Relaxed point defects in Y3ScO6 (Ia-3)

Each is one defect in a periodic cell, named by the atoms that it adds and removes. Nearby atoms may have rearranged, and its site needn't be the most stable one. Unless it was free, the lattice is the bulk crystal's, which may come from another functional.

One O vacancy (O47Sc8Y24, charge +2), loosely relaxed in r2SCAN:
79
Lattice="0 0 -10.4212 0 10.4212 0 10.4212 0 0" pbc="T T T"
Y 7.801 2.226 -10.42
Sc 0.015 5.243 -10.391
Y 2.618 8.163 -10.395
Sc 5.226 10.418 -10.405
O 3.77 1.325 -9.469
O 6.643 3.878 -9.468
O 1.422 6.542 -9.45
O 9.022 9.097 -9.491
O 9.474 1.402 -9.094
O 0.964 3.777 -9.082
O 6.173 6.623 -9.091
O 4.233 9.019 -9.071
O 6.537 0.956 -9.02
O 3.879 4.255 -9.012
O 9.095 6.171 -9.004
O 1.32 9.49 -8.983
Y 5.22 2.625 -8.227
Y 0 7.79 -8.212
Y 8.148 10.406 -7.86
Y 2.963 0 -7.808
Y 2.243 5.213 -7.815
Y 7.455 5.205 -7.813
Y 5.202 7.805 -7.459
Y 0.007 2.596 -7.422
O 4.3 1.421 -6.585
O 9.096 4.222 -6.61
O 3.866 6.188 -6.611
O 9.412 8.941 -6.58
O 6.531 9.456 -6.614
O 6.161 3.788 -6.546
O 0.958 6.644 -6.538
O 1.34 0.984 -6.414
O 8.995 1.27 -6.179
O 1.432 3.888 -6.164
O 6.616 6.532 -6.175
O 3.792 9.106 -6.169
Y 2.812 2.344 -5.353
Sc 10.301 10.233 -5.371
Y 7.797 2.947 -5.215
Sc 0.017 5.231 -5.222
Sc 5.222 5.233 -5.209
Y 2.606 7.476 -5.202
Y 7.767 8.14 -5.198
Sc 5.236 10.389 -5.231
O 6.575 1.325 -4.249
O 3.825 3.932 -4.243
O 9.002 6.52 -4.242
O 1.384 9.214 -4.235
O 9.548 3.69 -3.884
O 4.249 6.656 -3.877
O 6.155 9.012 -3.881
O 3.739 1.066 -3.806
O 6.572 4.237 -3.798
O 1.331 6.216 -3.79
O 9.077 9.47 -3.839
Y 5.208 2.632 -2.95
Y 10.417 7.824 -2.958
Y 7.436 0.013 -2.608
Y 2.973 5.248 -2.596
Y 8.187 5.208 -2.613
Y 2.356 10.331 -2.538
Y 5.236 7.791 -2.228
Y 10.362 2.715 -2.111
O 9.103 0.977 -1.433
O 1.323 4.294 -1.393
O 6.563 6.159 -1.427
O 3.907 9.432 -1.403
O 6.159 1.411 -1.328
O 4.241 3.815 -1.33
O 9.46 6.629 -1.332
O 0.987 8.993 -1.31
O 1.455 1.368 -1.172
O 6.636 9.095 -0.962
O 9.01 3.886 -0.936
O 3.812 6.549 -0.949
Y 2.617 2.979 -0.012
Sc 5.219 5.213 0
Y 7.812 7.442 -0.002
Sc 10.407 10.397 -0.003

One O vacancy (O47Sc8Y24, charge +1, atomic moments summing to 0.5 μB), relaxed in r2SCAN:
79
Lattice="0 0 -10.4212 0 10.4212 0 10.4212 0 0" pbc="T T T"
Sc 5.219 0.005 -10.415
Sc 0.009 5.225 -10.407
Y 2.613 8.177 -10.407
O 3.785 1.333 -9.46
O 6.635 3.88 -9.466
O 1.42 6.543 -9.455
O 9.014 9.093 -9.478
O 9.466 1.41 -9.092
O 0.965 3.788 -9.082
O 6.175 6.626 -9.091
O 4.243 9.016 -9.083
O 6.538 0.962 -9.016
O 3.882 4.256 -9.008
O 9.093 6.173 -9.006
O 1.326 9.475 -8.994
Y 5.216 2.619 -8.2
Y 0.004 7.799 -8.205
Y 2.968 0.003 -7.81
Y 2.243 5.214 -7.813
Y 7.454 5.206 -7.817
Y 8.158 10.413 -7.848
Y 5.202 7.81 -7.456
Y 0.004 2.6 -7.434
O 4.267 1.423 -6.557
O 9.098 4.236 -6.618
O 3.871 6.185 -6.617
O 9.433 8.968 -6.565
O 6.537 9.455 -6.624
O 1.331 0.966 -6.514
O 6.174 3.792 -6.545
O 0.961 6.638 -6.538
O 8.995 1.295 -6.186
O 1.429 3.882 -6.169
O 6.621 6.536 -6.18
O 3.794 9.101 -6.173
Y 2.707 2.291 -5.27
Sc 10.337 10.294 -5.326
Y 7.812 2.961 -5.214
Sc 0.011 5.218 -5.213
Sc 5.219 5.22 -5.212
Y 2.609 7.47 -5.207
Y 7.78 8.156 -5.203
Sc 5.224 10.41 -5.218
O 3.819 3.903 -4.255
O 6.613 1.327 -4.248
O 9.007 6.533 -4.248
O 1.401 9.176 -4.242
O 9.494 3.752 -3.876
O 4.248 6.64 -3.879
O 6.164 9.007 -3.88
O 3.837 0.993 -3.804
O 6.56 4.244 -3.799
O 1.333 6.204 -3.792
O 9.08 9.457 -3.825
Y 5.216 2.617 -2.965
Y 10.419 7.825 -2.964
Y 7.447 0.004 -2.608
Y 2.974 5.224 -2.606
Y 8.188 5.213 -2.611
Y 2.302 10.389 -2.56
Y 10.4 2.666 -2.174
Y 5.221 7.805 -2.234
O 9.101 0.974 -1.429
O 1.327 4.275 -1.399
O 6.551 6.168 -1.423
O 3.887 9.453 -1.413
O 6.172 1.416 -1.331
O 4.247 3.804 -1.333
O 9.462 6.631 -1.332
O 0.976 9.002 -1.322
O 1.43 1.346 -1.038
O 9.014 3.88 -0.957
O 3.8 6.547 -0.959
O 6.628 9.094 -0.961
Y 7.813 2.237 0
Y 2.613 2.98 -0.002
Sc 5.214 5.215 -0.002
Y 7.814 7.445 -0.005
Sc 10.416 10.413 -0.001

One Y vacancy (O48Sc8Y23, charge -3), loosely relaxed in r2SCAN:
79
Lattice="0 0 -10.4212 0 10.4212 0 10.4212 0 0" pbc="T T T"
Y 2.612 2.953 -10.418
Sc 0.01 5.222 -10.41
Sc 5.185 5.209 -10.395
Y 7.787 7.439 -10.41
Sc 0.043 10.396 -10.382
Sc 5.188 10.414 -10.386
Y 2.64 8.278 -10.328
O 3.969 1.441 -9.739
O 6.609 3.859 -9.455
O 1.432 6.541 -9.459
O 8.947 9.074 -9.451
O 4.42 8.915 -9.218
O 9.457 1.42 -9.094
O 0.942 3.802 -9.092
O 6.17 6.598 -9.076
O 1.222 9.416 -9.085
O 6.582 0.947 -9.002
O 3.857 4.239 -8.987
O 9.093 6.162 -9.008
Y 5.156 2.491 -8.196
Y 0.017 7.852 -8.193
Y 2.225 5.209 -7.817
Y 7.415 5.211 -7.816
Y 8.195 10.42 -7.816
Y 0.019 2.567 -7.44
Y 5.154 7.928 -7.437
O 6.17 3.823 -6.557
O 9.093 4.257 -6.625
O 3.857 6.179 -6.646
O 6.582 9.471 -6.631
O 1.222 1.003 -6.545
O 0.941 6.618 -6.542
O 9.459 9.001 -6.538
O 4.421 1.505 -6.415
O 8.949 1.345 -6.181
O 1.431 3.879 -6.173
O 6.607 6.56 -6.176
O 3.968 8.979 -5.894
Y 2.641 2.143 -5.306
Sc 0.041 0.025 -5.249
Sc 5.188 0.004 -5.248
Y 7.788 2.98 -5.222
Sc 0.01 5.199 -5.225
Sc 5.183 5.208 -5.238
Y 2.612 7.466 -5.215
Y 7.811 8.187 -5.206
O 3.775 3.872 -4.263
O 9.001 6.529 -4.251
O 6.664 1.356 -4.207
O 1.41 9.086 -4.245
O 9.446 3.789 -3.878
O 4.246 6.604 -3.868
O 6.228 8.979 -3.851
O 3.874 0.972 -3.759
O 0.967 1.415 -3.849
O 6.53 4.272 -3.804
O 1.322 6.164 -3.791
O 9.097 9.439 -3.784
Y 5.207 2.597 -2.977
Y 0.002 7.826 -2.975
Y 2.232 0 -2.605
Y 7.466 0.001 -2.606
Y 2.976 5.21 -2.605
Y 8.179 5.209 -2.605
Y 10.42 2.593 -2.237
Y 5.204 7.823 -2.235
O 3.873 9.449 -1.453
O 9.097 0.978 -1.425
O 6.228 1.441 -1.361
O 1.322 4.254 -1.423
O 6.53 6.149 -1.409
O 0.965 9.007 -1.362
O 4.246 3.816 -1.343
O 9.446 6.631 -1.334
O 1.407 1.334 -0.964
O 9.002 3.891 -0.959
O 6.664 9.063 -1.007
O 3.776 6.547 -0.949
Y 7.81 2.232 -0.007

One Y vacancy (O48Sc8Y23, charge -2, atomic moments summing to 0.8 μB), loosely relaxed in r2SCAN:
79
Lattice="0 0 -10.4212 0 10.4212 0 10.4212 0 0" pbc="T T T"
Y 2.593 2.956 -10.418
Sc 0.003 5.222 -10.411
Sc 5.182 5.209 -10.401
Y 7.795 7.442 -10.412
Y 2.609 8.264 -10.358
Sc 0.034 10.406 -10.389
O 3.962 1.407 -9.729
O 6.608 3.871 -9.455
O 1.428 6.542 -9.458
O 8.959 9.078 -9.457
O 4.415 8.932 -9.2
O 9.461 1.419 -9.096
O 0.94 3.804 -9.093
O 6.147 6.625 -9.074
O 1.237 9.417 -9.086
O 6.582 0.947 -9.011
O 3.856 4.225 -8.988
O 9.085 6.168 -9.004
Y 5.173 2.506 -8.207
Y 0.013 7.846 -8.188
Y 2.224 5.206 -7.814
Y 7.419 5.214 -7.815
Y 8.199 10.42 -7.817
Y 0.018 2.566 -7.441
Y 5.175 7.907 -7.402
O 1.232 0.996 -6.554
O 6.158 3.811 -6.56
O 9.086 4.255 -6.631
O 3.856 6.19 -6.643
O 6.583 9.472 -6.625
O 0.942 6.615 -6.541
O 9.461 9 -6.539
O 4.425 1.489 -6.427
O 8.952 1.343 -6.181
O 1.427 3.876 -6.171
O 6.606 6.554 -6.173
O 3.966 9.003 -5.897
Sc 0.039 0.022 -5.25
Y 2.621 2.147 -5.29
Sc 5.222 0.006 -5.219
Y 7.793 2.98 -5.224
Sc 0.003 5.196 -5.223
Sc 5.181 5.203 -5.23
Y 2.592 7.459 -5.21
Y 7.824 8.183 -5.207
O 3.774 3.868 -4.265
O 9.003 6.527 -4.25
O 6.663 1.356 -4.205
O 1.411 9.086 -4.245
O 0.97 1.415 -3.854
O 9.444 3.788 -3.879
O 4.239 6.605 -3.875
O 6.227 8.982 -3.856
O 3.88 0.974 -3.765
O 6.526 4.269 -3.805
O 1.322 6.162 -3.793
O 9.099 9.441 -3.788
Y 5.204 2.602 -2.973
Y 0.001 7.822 -2.974
Y 2.239 -0.001 -2.607
Y 7.477 0.001 -2.607
Y 2.971 5.208 -2.606
Y 8.175 5.209 -2.607
Y -0.001 2.597 -2.241
Y 5.203 7.818 -2.243
O 9.1 0.977 -1.421
O 6.226 1.44 -1.355
O 1.323 4.253 -1.417
O 6.526 6.153 -1.405
O 0.964 9.007 -1.36
O 3.88 9.445 -1.442
O 4.239 3.81 -1.334
O 9.443 6.632 -1.333
O 1.409 1.333 -0.966
O 9.004 3.893 -0.962
O 6.658 9.066 -1.002
O 3.775 6.55 -0.946
Sc 5.226 0.012 -0.006
Y 7.822 2.242 -0.002

One Sc vacancy (O48Sc7Y24, charge -3), loosely relaxed in r2SCAN:
79
Lattice="0 0 -10.4212 0 10.4212 0 10.4212 0 0" pbc="T T T"
Y 7.81 7.443 -10.398
Y 2.595 8.17 -10.374
O 6.598 3.878 -9.486
O 1.398 6.482 -9.464
O 3.76 1.341 -9.437
O 0.986 3.761 -9.084
O 6.158 6.591 -9.079
O 8.708 8.904 -9.148
O 4.349 9.024 -9.078
O 6.478 0.956 -9.027
O 3.892 4.265 -8.994
O 9.078 6.072 -9.025
O 9.149 1.715 -8.902
O 1.523 9.147 -8.708
Y 5.205 2.591 -8.197
Y 10.365 7.826 -8.168
Y 8.169 0.059 -7.826
Y 2.224 5.202 -7.83
Y 7.448 5.169 -7.832
Y 2.984 10.403 -7.81
Y 10.397 2.613 -7.442
Y 5.256 7.835 -7.446
O 1.339 0.986 -6.663
O 9.079 4.266 -6.589
O 3.89 6.174 -6.645
O 6.547 9.49 -6.599
O 4.266 1.432 -6.529
O 6.172 3.78 -6.531
O 0.936 6.6 -6.547
O 9.467 9.028 -6.48
O 1.428 3.893 -6.157
O 6.643 6.532 -6.171
O 3.831 9.079 -6.159
O 9.024 1.346 -6.068
Y 2.591 7.448 -5.252
Sc 0 0.002 -5.21
Sc 5.211 0.002 -5.213
Y 2.591 2.225 -5.219
Y 7.832 2.976 -5.167
Sc 0 5.214 -5.212
Sc 5.21 5.211 -5.211
Y 7.831 8.199 -5.206
O 1.398 9.08 -4.354
O 6.589 1.344 -4.264
O 8.993 6.531 -4.264
O 3.778 3.891 -4.25
O 0.956 1.398 -3.943
O 9.488 3.827 -3.876
O 4.251 6.644 -3.891
O 6.157 8.995 -3.894
O 3.876 0.935 -3.825
O 6.531 4.251 -3.778
O 1.343 6.158 -3.833
O 9.083 9.437 -3.759
Y 5.167 2.59 -2.974
Y 0.026 7.811 -2.982
Y 7.44 0.025 -2.612
Y 8.197 5.219 -2.591
Y 2.975 5.257 -2.59
Y 2.253 10.368 -2.595
Y 0.055 2.597 -2.253
Y 5.217 7.833 -2.225
O 8.9 1.276 -1.714
O 1.273 8.711 -1.521
O 1.344 4.354 -1.398
O 6.53 6.16 -1.43
O 3.943 9.469 -1.397
O 6.071 1.399 -1.343
O 1.712 1.521 -1.275
O 4.265 3.834 -1.343
O 9.436 6.664 -1.34
O 9.026 3.944 -0.956
O 6.661 9.084 -0.985
O 3.826 6.546 -0.935
Y 7.827 2.255 -0.052
Sc 5.209 0.001 0
Y 2.611 2.981 -0.027
Sc 0.001 5.213 0
Sc 5.213 5.212 -0.001

One Sc vacancy (O48Sc7Y24, charge -2, atomic moments summing to 0.9 μB), loosely relaxed in r2SCAN:
79
Lattice="0 0 -10.4212 0 10.4212 0 10.4212 0 0" pbc="T T T"
Y 7.804 7.433 -10.397
Y 2.613 8.158 -10.374
O 6.598 3.882 -9.483
O 1.402 6.485 -9.467
O 3.759 1.338 -9.443
O 0.979 3.763 -9.085
O 6.156 6.592 -9.08
O 8.713 8.901 -9.138
O 4.342 9.025 -9.081
O 6.481 0.954 -9.021
O 3.892 4.264 -8.991
O 9.082 6.078 -9.026
O 9.141 1.711 -8.899
O 1.523 9.14 -8.71
Y 5.205 2.598 -8.196
Y 10.371 7.807 -8.156
Y 8.156 0.054 -7.808
Y 2.229 5.206 -7.825
Y 7.45 5.175 -7.829
Y 2.993 10.401 -7.804
Y 10.399 2.619 -7.431
Y 5.252 7.831 -7.45
O 1.337 0.978 -6.663
O 9.079 4.266 -6.59
O 3.89 6.175 -6.64
O 6.543 9.486 -6.596
O 4.263 1.433 -6.531
O 6.174 3.782 -6.533
O 0.939 6.598 -6.543
O 9.469 9.024 -6.482
O 1.431 3.894 -6.16
O 6.638 6.533 -6.172
O 3.832 9.08 -6.159
O 9.025 1.342 -6.077
Sc 0 0.003 -5.21
Sc 5.21 0.001 -5.212
Y 2.597 2.231 -5.22
Y 7.83 2.974 -5.169
Sc 0 5.214 -5.213
Sc 5.209 5.21 -5.212
Y 2.593 7.451 -5.249
Y 7.825 8.194 -5.208
O 6.589 1.343 -4.265
O 8.989 6.532 -4.261
O 1.396 9.084 -4.346
O 3.781 3.889 -4.249
O 0.955 1.403 -3.941
O 9.485 3.829 -3.88
O 4.251 6.64 -3.891
O 6.161 8.991 -3.892
O 3.879 0.941 -3.827
O 6.531 4.251 -3.783
O 1.343 6.158 -3.833
O 9.084 9.444 -3.76
Y 5.174 2.594 -2.971
Y 0.026 7.804 -2.992
Y 7.43 0.026 -2.619
Y 8.193 5.215 -2.597
Y 2.973 5.253 -2.593
Y 2.266 10.371 -2.614
Y 0.049 2.616 -2.268
Y 5.214 7.827 -2.229
O 8.899 1.284 -1.709
O 1.28 8.715 -1.521
O 1.34 4.345 -1.398
O 6.531 6.163 -1.433
O 3.94 9.47 -1.4
O 6.079 1.397 -1.339
O 1.709 1.525 -1.285
O 4.265 3.834 -1.343
O 9.442 6.662 -1.338
O 9.022 3.941 -0.953
O 6.662 9.086 -0.98
O 3.826 6.544 -0.938
Sc 5.211 0.001 0.001
Y 7.809 2.267 -0.047
Y 2.619 2.993 -0.024
Sc 0.002 5.213 -0.001
Sc 5.212 5.212 -0.001

One interstitial O atom (O49Sc8Y24, charge -2), loosely relaxed in r2SCAN:
81
Lattice="0 0 -10.4212 0 10.4212 0 10.4212 0 0" pbc="T T T"
Y 7.838 2.231 -10.412
Y 2.601 2.948 -10.417
Sc 5.202 5.16 -10.41
Y 2.611 8.17 -10.39
Sc 5.22 10.412 -10.413
Y 7.755 7.439 -10.262
O 9.129 9.107 -9.69
O 1.384 6.54 -9.467
O 3.806 1.316 -9.448
O 6.65 3.86 -9.438
O 9.469 1.384 -9.094
O 0.967 3.771 -9.107
O 9.109 5.94 -9.129
O 5.938 6.502 -9.109
O 4.284 9.014 -9.066
O 6.565 0.924 -9.014
O 3.864 4.19 -8.987
O 1.349 9.437 -8.982
Y 5.245 2.599 -8.172
Y 10.262 7.755 -8.191
Y 8.192 10.263 -7.875
Y 2.231 5.219 -7.838
Y 7.438 5.367 -7.758
O 7.818 7.811 -7.813
Y 2.978 10.413 -7.794
Y 10.385 2.613 -7.463
Y 5.369 7.877 -7.44
O 1.344 1.02 -6.645
O 9.066 4.288 -6.618
O 3.86 6.194 -6.649
O 0.924 6.619 -6.566
O 4.242 1.442 -6.527
O 6.162 3.827 -6.54
O 9.693 9.13 -6.523
O 6.521 9.692 -6.503
O 8.982 1.35 -6.196
O 1.403 3.894 -6.185
O 3.824 9.093 -6.164
O 6.501 6.521 -5.941
Y 7.875 8.191 -5.368
Sc 0.009 0.049 -5.221
Sc 5.219 0.008 -5.163
Y 2.608 2.263 -5.217
Y 7.793 2.979 -5.222
Sc 5.159 5.22 -5.204
Sc 10.412 5.22 -5.22
Y 2.598 7.462 -5.242
O 9.013 6.562 -4.286
O 6.643 1.346 -4.194
O 3.762 3.875 -4.214
O 1.44 9.107 -4.243
O 0.996 1.449 -3.876
O 9.448 3.806 -3.895
O 4.191 6.643 -3.866
O 6.194 8.984 -3.861
O 3.875 0.997 -3.763
O 6.526 4.241 -3.771
O 1.316 6.182 -3.807
O 9.093 9.469 -3.826
Y 10.412 7.837 -2.98
Y 5.217 2.609 -2.948
Y 2.948 5.216 -2.601
Y 8.168 5.242 -2.611
Y 2.261 10.416 -2.608
Y 7.462 10.39 -2.601
Y 10.413 2.601 -2.261
Y 5.218 7.793 -2.233
O 9.105 0.967 -1.44
O 1.333 4.213 -1.449
O 6.538 6.164 -1.383
O 3.894 9.449 -1.404
O 6.183 1.403 -1.316
O 4.213 3.762 -1.334
O 9.433 6.65 -1.35
O 1.017 8.987 -1.347
O 1.446 1.334 -0.996
O 8.987 3.866 -1.018
O 3.77 6.525 -0.967
O 6.619 9.066 -0.926
Sc 10.411 5.203 -0.049
Sc 0.05 10.409 -0.006

One interstitial O atom (O49Sc8Y24, charge -1, atomic moments summing to 0.9 μB), loosely relaxed in r2SCAN:
81
Lattice="0 0 -10.4212 0 10.4212 0 10.4212 0 0" pbc="T T T"
Y 7.835 2.233 -10.409
Y 2.594 2.958 -10.41
Sc 5.197 5.167 -10.419
Y 7.755 7.444 -10.361
Y 2.616 8.173 -10.405
Sc 5.214 10.42 -10.413
O 9.108 9.097 -9.639
O 3.804 1.323 -9.452
O 1.393 6.546 -9.46
O 6.649 3.866 -9.438
O 9.477 1.389 -9.096
O 0.943 3.792 -9.101
O 9.083 6.075 -9.077
O 5.971 6.516 -9.13
O 4.275 9.012 -9.076
O 6.567 0.927 -9.005
O 3.863 4.202 -8.993
O 1.354 9.449 -8.993
Y 5.239 2.6 -8.177
Y 10.355 7.802 -8.185
Y 8.219 10.311 -7.871
Y 2.228 5.214 -7.831
Y 7.412 5.321 -7.76
O 7.817 7.811 -7.815
Y 2.981 10.417 -7.801
Y 10.393 2.611 -7.456
Y 5.274 7.829 -7.448
O 1.345 1.008 -6.639
O 9.064 4.283 -6.627
O 3.855 6.182 -6.639
O 0.934 6.62 -6.557
O 6.548 9.556 -6.557
O 4.266 1.418 -6.532
O 6.154 3.821 -6.536
O 9.659 9.116 -6.502
O 8.982 1.345 -6.195
O 1.405 3.888 -6.179
O 3.816 9.085 -6.172
O 6.52 6.535 -5.992
Y 7.876 8.187 -5.273
Sc 0.013 0.043 -5.212
Y 2.616 2.252 -5.224
Y 7.796 2.977 -5.223
Sc 5.167 5.214 -5.194
Sc 10.416 5.213 -5.219
Y 2.592 7.458 -5.227
Sc 5.223 10.418 -5.182
O 9.015 6.553 -4.266
O 6.636 1.33 -4.225
O 3.772 3.872 -4.226
O 1.439 9.105 -4.235
O 1.002 1.454 -3.872
O 9.448 3.798 -3.893
O 4.201 6.633 -3.871
O 6.201 8.986 -3.868
O 3.893 0.964 -3.79
O 6.528 4.237 -3.777
O 1.317 6.174 -3.803
O 9.099 9.464 -3.798
Y 5.216 2.6 -2.958
Y 0.006 7.83 -2.968
Y 2.949 5.211 -2.602
Y 8.171 5.225 -2.612
Y 2.26 10.42 -2.608
Y 7.459 10.407 -2.599
Y 10.413 2.609 -2.252
Y 5.204 7.801 -2.243
O 9.103 0.973 -1.433
O 1.316 4.246 -1.422
O 6.531 6.167 -1.413
O 3.892 9.457 -1.408
O 6.182 1.412 -1.318
O 4.208 3.757 -1.339
O 9.429 6.646 -1.343
O 1.008 8.998 -1.34
O 1.436 1.338 -0.985
O 8.994 3.88 -0.986
O 3.77 6.527 -0.975
O 6.614 9.079 -0.945
Sc 10.408 5.214 -0.031
Sc 0.041 10.416 -0.016

One interstitial Y atom (O48Sc8Y25, charge +3), loosely relaxed in r2SCAN:
81
Lattice="0 0 -10.4212 0 10.4212 0 10.4212 0 0" pbc="T T T"
Y 2.632 8.165 -10.412
O 6.635 3.878 -9.459
O 8.958 9.05 -9.476
O 3.574 1.401 -9.351
O 1.418 6.508 -9.449
Y 1.284 1.285 -9.146
O 9.509 1.395 -9.1
O 3.92 4.324 -9.06
O 6.188 6.63 -9.092
O 4.272 8.992 -9.065
O 6.508 0.976 -9.012
O 1.071 3.573 -9.025
O 9.104 6.135 -9.013
O 1.326 9.51 -9.03
Y 5.194 2.626 -8.175
Y 10.417 7.778 -8.166
Y 8.164 0.015 -7.795
Y 2.253 5.193 -7.802
Y 7.423 5.215 -7.816
Y 3.203 10.261 -7.603
Y 5.259 7.761 -7.426
Y 10.261 2.823 -7.224
O 1.401 1.073 -6.853
O 3.879 6.152 -6.637
O 9.47 9.033 -6.555
O 6.562 9.453 -6.627
O 4.325 1.366 -6.507
O 6.152 3.791 -6.548
O 9.012 4.381 -6.524
O 0.968 6.633 -6.549
O 8.99 1.363 -6.157
O 6.633 6.532 -6.164
O 1.364 3.92 -6.101
O 3.902 9.012 -6.046
Y 2.626 2.254 -5.234
Y 7.76 3 -5.166
Sc 5.209 5.21 -5.216
Sc 10.408 5.269 -5.15
Y 2.612 7.422 -5.21
Y 7.82 8.171 -5.216
Sc 5.276 10.408 -5.16
Sc 10.378 10.399 -5.175
O 3.789 3.879 -4.276
O 1.414 9.104 -4.293
O 6.629 1.335 -4.239
O 8.996 6.555 -4.22
O 0.979 1.419 -3.919
O 9.454 3.801 -3.865
O 4.264 6.634 -3.895
O 6.206 8.997 -3.872
O 3.877 0.967 -3.795
O 6.531 4.263 -3.793
O 1.334 6.189 -3.797
O 9.106 9.485 -3.8
Y 5.215 2.611 -3.004
Y 0.005 7.791 -3.02
Y 3 5.261 -2.667
Y 7.406 0.006 -2.637
Y 8.17 5.21 -2.606
Y 2.26 10.416 -2.648
Y 0.014 2.632 -2.262
Y 5.21 7.821 -2.256
O 9.051 0.948 -1.467
O 4.38 3.902 -1.414
O 1.363 4.272 -1.434
O 6.554 6.206 -1.431
O 0.95 8.958 -1.376
O 3.871 9.468 -1.397
O 6.134 1.414 -1.323
O 9.485 6.626 -1.32
O 9.031 3.872 -0.958
O 3.8 6.562 -0.972
O 1.399 1.329 -0.919
O 6.626 9.107 -0.941
Sc 10.104 10.102 -0.321
Y 2.824 3.202 -0.163
Y 7.778 2.261 -0.012
Sc 10.398 5.25 -0.049
Sc 5.271 5.277 -0.02
Y 7.79 7.406 -0.001
Sc 5.248 10.377 -0.028

One interstitial Y atom (O48Sc8Y25, charge +2, atomic moments summing to 0.8 μB), loosely relaxed in r2SCAN:
81
Lattice="0 0 -10.4212 0 10.4212 0 10.4212 0 0" pbc="T T T"
Y 7.808 7.42 -10.418
Y 2.65 8.151 -10.393
O 6.626 3.888 -9.457
O 1.424 6.483 -9.442
O 8.935 9.048 -9.388
Y 1.118 1.119 -9.309
O 3.525 1.383 -9.348
O 6.192 6.635 -9.088
O 4.305 8.997 -9.064
O 6.483 0.985 -9.004
O 9.396 1.527 -9.002
O 1.077 3.525 -9.045
O 3.928 4.327 -9.042
O 9.104 6.125 -9.012
O 1.426 9.396 -8.899
Y 5.181 2.625 -8.175
Y 10.418 7.775 -8.147
Y 8.15 0.034 -7.778
Y 2.252 5.179 -7.802
Y 7.428 5.217 -7.814
Y 3.188 10.285 -7.624
Y 5.262 7.772 -7.424
Y 10.285 2.803 -7.24
O 1.383 1.078 -6.903
O 3.879 6.153 -6.637
O 6.557 9.461 -6.611
O 4.328 1.385 -6.5
O 6.152 3.79 -6.547
O 9.022 4.38 -6.525
O 0.969 6.625 -6.539
O 9.467 9.034 -6.546
O 6.636 6.535 -6.158
O 8.998 1.363 -6.123
O 1.384 3.927 -6.099
O 3.901 9.022 -6.047
Y 2.625 2.253 -5.248
Y 7.771 3.002 -5.165
Sc 5.21 5.211 -5.215
Sc 10.416 5.272 -5.153
Y 2.612 7.428 -5.209
Y 7.826 8.181 -5.216
Sc 5.273 10.416 -5.157
Sc 10.381 10.407 -5.188
O 3.789 3.879 -4.274
O 1.415 9.104 -4.3
O 6.633 1.338 -4.234
O 8.999 6.566 -4.214
O 0.985 1.424 -3.944
O 9.461 3.817 -3.871
O 4.268 6.637 -3.891
O 6.212 9 -3.861
O 3.887 0.969 -3.804
O 6.535 4.267 -3.79
O 1.338 6.192 -3.792
O 9.112 9.504 -3.821
Y 5.216 2.612 -2.997
Y 0.009 7.809 -3.007
Y 3.002 5.262 -2.655
Y 2.28 10.418 -2.651
Y 7.419 0.009 -2.618
Y 8.18 5.21 -2.602
Y 0.032 2.65 -2.277
Y 5.21 7.826 -2.246
O 9.048 1.038 -1.491
O 4.379 3.902 -1.404
O 1.362 4.305 -1.429
O 6.566 6.213 -1.428
O 1.038 8.935 -1.379
O 3.881 9.467 -1.394
O 6.124 1.414 -1.322
O 9.503 6.605 -1.315
O 1.526 1.426 -1.031
O 9.032 3.881 -0.96
O 3.816 6.556 -0.965
O 6.605 9.113 -0.923
Sc 9.927 9.926 -0.499
Y 2.802 3.186 -0.142
Y 7.775 2.28 -0.01
Sc 10.406 5.238 -0.045
Sc 5.272 5.273 -0.01
Sc 5.237 10.382 -0.02

One interstitial Sc atom (O48Sc9Y24, charge +3), loosely relaxed in r2SCAN:
81
Lattice="0 0 -10.4212 0 10.4212 0 10.4212 0 0" pbc="T T T"
Y 7.792 7.414 -10.416
O 6.637 3.871 -9.46
O 8.966 9.053 -9.471
O 1.421 6.517 -9.448
O 3.474 1.414 -9.302
Sc 1.288 1.288 -9.141
O 9.617 1.363 -9.105
O 3.924 4.328 -9.06
O 6.188 6.635 -9.096
O 4.27 9.002 -9.075
O 1.323 9.617 -9.061
O 6.517 0.978 -9.008
O 1.122 3.476 -9.014
O 9.111 6.142 -9.012
Y 5.184 2.625 -8.173
Y 0 7.788 -8.175
Y 8.181 0.006 -7.794
Y 2.253 5.183 -7.802
Y 7.42 5.217 -7.818
Y 3.176 10.281 -7.624
Y 5.253 7.766 -7.432
Y 10.281 2.801 -7.251
O 1.414 1.124 -6.951
O 6.148 3.787 -6.555
O 3.871 6.149 -6.641
O 0.965 6.635 -6.557
O 6.569 9.45 -6.634
O 4.328 1.365 -6.503
O 9.015 4.374 -6.532
O 9.481 9.027 -6.549
O 9.001 1.352 -6.158
O 6.626 6.531 -6.165
O 1.364 3.924 -6.099
O 3.895 9.014 -6.053
Y 2.624 2.254 -5.244
Y 7.765 2.995 -5.173
Sc 5.205 5.206 -5.221
Sc 10.408 5.261 -5.158
Y 2.608 7.42 -5.212
Y 7.816 8.164 -5.223
Sc 5.269 10.408 -5.167
Sc 10.357 10.388 -5.159
O 3.786 3.871 -4.28
O 1.415 9.112 -4.285
O 6.633 1.331 -4.238
O 8.993 6.555 -4.216
O 0.979 1.421 -3.909
O 9.45 3.794 -3.859
O 4.26 6.626 -3.896
O 6.21 8.993 -3.872
O 3.87 0.965 -3.792
O 6.53 4.261 -3.801
O 1.332 6.189 -3.793
O 9.105 9.483 -3.802
Y 5.216 2.609 -3.006
Y 0.01 7.791 -3.013
Y 2.996 5.251 -2.661
Y 2.251 0.001 -2.637
Y 7.414 0.012 -2.636
Y 8.163 5.203 -2.613
Y 5.204 7.814 -2.262
Y 0.004 2.633 -2.246
O 9.053 0.956 -1.46
O 4.374 3.894 -1.411
O 1.351 4.27 -1.425
O 6.555 6.21 -1.434
O 0.956 8.965 -1.374
O 3.877 9.479 -1.402
O 6.141 1.415 -1.315
O 9.482 6.623 -1.323
O 3.794 6.568 -0.975
O 9.025 3.878 -0.947
O 6.624 9.105 -0.944
O 1.363 1.323 -0.81
Sc 10.154 10.153 -0.274
Y 2.802 3.177 -0.145
Sc 10.388 5.267 -0.07
Y 7.788 2.253 -0.006
Sc 5.263 5.269 -0.019
Y 2.633 8.181 0
Sc 5.266 10.355 -0.038
